Relaxed crystal structures

CaO2 (Pnnm), relaxed in r2SCAN:
{"group": "Pnnm", "cell": {"a": 3.551, "b": 6.063, "c": 3.454}, "sites": [["Ca", "2a", 0, 0, 0], ["O", "4g", 0.0939, 0.3904, 0]]}

CdO2 (Pnnm), relaxed in r2SCAN:
{"group": "Pnnm", "cell": {"a": 4.099, "b": 5.307, "c": 3.501}, "sites": [["Cd", "2a", 0, 0, 0], ["O", "4g", 0.1472, 0.4188, 0]]}

CdO2 (Pnnm), relaxed in LDA:
{"group": "Pnnm", "cell": {"a": 4.044, "b": 5.223, "c": 3.437}, "sites": [["Cd", "2a", 0, 0, 0], ["O", "4g", 0.1475, 0.4194, 0]]}

BaO2 (Pnnm), relaxed in r2SCAN:
{"group": "Pnnm", "cell": {"a": 4.698, "b": 4.388, "c": 5.259}, "sites": [["Ba", "2a", 0, 0, 0], ["O", "4g", 0.3691, 0.41, 0]]}

CaO2 (Immm), relaxed in r2SCAN:
{"group": "Immm", "cell": {"a": 3.995, "b": 4.177, "c": 4.564}, "sites": [["Ca", "2a", 0, 0, 0], ["O", "4h", 0, 0.1785, 0.5]]}

MgO2 (Pnnm), relaxed in r2SCAN:
{"group": "Pnnm", "cell": {"a": 3.819, "b": 4.829, "c": 3.117}, "sites": [["Mg", "2a", 0, 0, 0], ["O", "4g", 0.1564, 0.4089, 0]]}
